Relaxed surfaces of ScHg2Ag3 (P21/m)

Miller indices refer to the conventional cell with roughly a = 9.0 Å, b = 5.0 Å, c = 5.2 Å, beta = 90.5°. A slab's termination, or an adsorbate's site, needn't be the most stable one. Unless it was free, the lattice is the bulk crystal's, which may come from another functional.

A (301) slab with CO added as an adsorbate (48 Ag, 1 C, 32 Hg, 1 O and 16 Sc atoms), relaxed in r2SCAN with the first 48 atoms held:
98
Lattice="9.8394 0 0 0 17.769 0 0 0 23.7728" pbc="T T F"
Hg 1.23 15.789 6.229
Hg 6.15 15.789 6.229
Hg 1.23 9.74 6.251
Hg 6.15 9.74 6.251
Ag 1.23 3.875 6.429
Ag 6.15 3.875 6.429
Ag 1.23 0.947 6.518
Ag 6.15 0.947 6.518
Ag 1.23 6.83 6.52
Ag 6.15 6.83 6.52
Sc 1.23 12.768 6.524
Sc 6.15 12.768 6.524
Hg 3.69 5.369 6.609
Hg 8.61 5.369 6.609
Hg 3.69 11.314 6.814
Hg 8.61 11.314 6.814
Ag 3.69 14.282 6.972
Ag 8.61 14.282 6.972
Ag 3.69 2.438 7.063
Ag 8.61 2.438 7.063
Sc 3.69 8.362 7.09
Sc 8.61 8.362 7.09
Ag 3.69 17.299 7.059
Ag 8.61 17.299 7.059
Hg 1.23 2.46 8.946
Hg 6.15 2.46 8.946
Ag 1.23 5.323 9.001
Ag 6.15 5.323 9.001
Ag 1.23 8.213 8.97
Ag 6.15 8.213 8.97
Ag 1.23 11.131 8.998
Ag 6.15 11.131 8.998
Hg 1.23 14.126 9.042
Hg 6.15 14.126 9.042
Sc 1.23 17.153 9.004
Sc 6.15 17.153 9.004
Ag 3.69 0.913 9.629
Ag 8.61 0.913 9.629
Sc 3.69 12.658 9.59
Sc 8.61 12.658 9.59
Hg 3.69 15.713 9.598
Hg 8.61 15.713 9.598
Ag 3.69 3.899 9.716
Ag 8.61 3.899 9.716
Ag 3.69 6.747 9.659
Ag 8.61 6.747 9.659
Hg 3.69 9.655 9.729
Hg 8.61 9.655 9.729
Hg 1.231 6.671 11.544
Hg 6.149 6.671 11.544
Ag 1.23 9.58 11.621
Ag 6.15 9.58 11.621
Ag 1.228 12.426 11.561
Ag 6.151 12.426 11.561
Ag 1.228 15.413 11.639
Ag 6.152 15.413 11.639
Hg 1.229 0.611 11.661
Hg 6.151 0.611 11.661
Sc 1.23 3.662 11.685
Sc 6.149 3.662 11.685
Hg 3.69 2.198 12.225
Hg 8.61 2.204 12.217
Ag 3.69 5.191 12.273
Ag 8.61 5.196 12.27
Ag 3.69 8.12 12.301
Ag 8.61 8.119 12.305
Ag 3.69 11 12.269
Ag 8.61 10.998 12.27
Hg 3.69 13.862 12.33
Hg 8.61 13.863 12.332
Sc 3.69 16.943 12.277
Sc 8.61 16.946 12.293
Sc 1.227 7.961 14.188
Sc 6.153 7.961 14.188
Ag 1.23 13.874 14.215
Ag 6.149 13.874 14.215
Ag 1.229 16.785 14.21
Ag 6.15 16.785 14.21
Ag 1.24 2.015 14.292
Ag 6.14 2.015 14.292
Hg 1.225 4.995 14.456
Hg 6.154 4.995 14.456
Sc 3.69 3.539 14.749
Hg 1.23 10.948 14.721
Hg 6.15 10.948 14.721
Sc 8.61 3.517 14.778
Ag 3.69 9.487 14.762
Ag 8.61 9.489 14.763
Ag 3.69 12.445 14.848
Ag 8.61 12.444 14.847
Ag 3.69 15.364 14.762
Ag 8.61 15.361 14.771
Hg 8.61 0.51 15.047
Hg 3.69 6.574 15.008
Hg 8.61 6.574 15.027
Hg 3.69 0.514 15.052
C 8.61 3.095 17.021
O 8.61 2.878 18.138

A (301) slab (48 Ag, 32 Hg and 16 Sc atoms), relaxed in r2SCAN with the first 48 atoms held:
96
Lattice="9.8394 0 0 0 17.769 0 0 0 23.7728" pbc="T T F"
Hg 1.23 15.789 6.229
Hg 6.15 15.789 6.229
Hg 1.23 9.74 6.251
Hg 6.15 9.74 6.251
Ag 1.23 3.875 6.429
Ag 6.15 3.875 6.429
Ag 1.23 0.947 6.518
Ag 6.15 0.947 6.518
Ag 1.23 6.83 6.52
Ag 6.15 6.83 6.52
Sc 1.23 12.768 6.524
Sc 6.15 12.768 6.524
Hg 3.69 5.369 6.609
Hg 8.61 5.369 6.609
Hg 3.69 11.314 6.814
Hg 8.61 11.314 6.814
Ag 3.69 14.282 6.972
Ag 8.61 14.282 6.972
Ag 3.69 2.438 7.063
Ag 8.61 2.438 7.063
Sc 3.69 8.362 7.09
Sc 8.61 8.362 7.09
Ag 3.69 17.299 7.059
Ag 8.61 17.299 7.059
Hg 1.23 2.46 8.946
Hg 6.15 2.46 8.946
Ag 1.23 5.323 9.001
Ag 6.15 5.323 9.001
Ag 1.23 8.213 8.97
Ag 6.15 8.213 8.97
Ag 1.23 11.131 8.998
Ag 6.15 11.131 8.998
Hg 1.23 14.126 9.042
Hg 6.15 14.126 9.042
Sc 1.23 17.153 9.004
Sc 6.15 17.153 9.004
Ag 3.69 0.913 9.629
Ag 8.61 0.913 9.629
Sc 3.69 12.658 9.59
Sc 8.61 12.658 9.59
Hg 3.69 15.713 9.598
Hg 8.61 15.713 9.598
Ag 3.69 3.899 9.716
Ag 8.61 3.899 9.716
Ag 3.69 6.747 9.659
Ag 8.61 6.747 9.659
Hg 3.69 9.655 9.729
Hg 8.61 9.655 9.729
Hg 1.231 6.674 11.542
Hg 6.15 6.672 11.543
Ag 1.23 9.58 11.621
Ag 6.15 9.58 11.619
Ag 1.23 12.425 11.562
Ag 6.15 12.424 11.562
Ag 1.23 15.41 11.64
Ag 6.15 15.411 11.64
Hg 1.231 0.614 11.663
Hg 6.15 0.613 11.664
Sc 1.231 3.663 11.685
Sc 6.151 3.662 11.685
Hg 3.69 2.2 12.226
Hg 8.611 2.2 12.224
Ag 3.69 5.195 12.272
Ag 8.611 5.194 12.272
Ag 3.691 8.119 12.306
Ag 8.61 8.119 12.306
Ag 3.69 11 12.269
Ag 8.61 10.999 12.269
Hg 3.691 13.863 12.33
Hg 8.609 13.863 12.33
Sc 3.69 16.944 12.278
Sc 8.61 16.944 12.278
Sc 1.231 7.965 14.187
Sc 6.149 7.965 14.187
Ag 1.23 13.876 14.219
Ag 6.15 13.877 14.216
Ag 1.23 16.789 14.207
Ag 6.15 16.791 14.208
Ag 1.232 2.026 14.307
Ag 6.15 2.025 14.305
Hg 6.151 5.004 14.448
Hg 1.231 5.001 14.456
Sc 3.693 3.543 14.746
Sc 8.609 3.543 14.744
Hg 1.23 10.951 14.717
Hg 6.15 10.952 14.713
Ag 3.689 9.49 14.763
Ag 8.61 9.49 14.764
Ag 3.69 12.447 14.848
Ag 8.61 12.447 14.848
Ag 3.69 15.369 14.762
Ag 8.609 15.369 14.762
Hg 3.691 0.523 15.047
Hg 8.61 0.524 15.046
Hg 3.69 6.577 15.022
Hg 8.611 6.578 15.021
